Relaxed surfaces of Zr2AlAg2 (P4mm)

Miller indices refer to the conventional cell with roughly a = 3.0 Å, c = 20.5 Å. A slab's termination, or an adsorbate's site, needn't be the most stable one. Unless it was free, the lattice is the bulk crystal's, which may come from another functional.

A (001) slab (4 Ag, 2 Al and 4 Zr atoms), relaxed in r2SCAN with the first 4 atoms held:
10
Lattice="3.0832 0 0 0 3.0832 0 0 0 33.3777" pbc="T T F"
Al 1.542 1.542 13.407
Zr 0 0 15.462
Al 1.542 1.542 17.495
Zr 0 0 19.586
Ag 0 0 7.461
Ag 1.542 1.542 9.303
Zr 0 0 11.445
Zr 1.542 1.542 21.904
Ag 0 0 24.078
Ag 1.542 1.542 25.924

A (001) slab (4 Ag, 2 Al and 4 Zr atoms), relaxed in r2SCAN with the first 4 atoms held:
10
Lattice="3.0832 0 0 0 3.0832 0 0 0 33.3689" pbc="T T F"
Zr 0 0 13.617
Al 1.542 1.542 15.649
Zr 0 0 17.74
Zr 1.542 1.542 20.057
Ag 1.542 1.542 7.546
Zr 0 0 9.623
Al 1.542 1.542 11.575
Ag 0 0 22.184
Ag 1.542 1.542 24.043
Ag 0 0 25.823
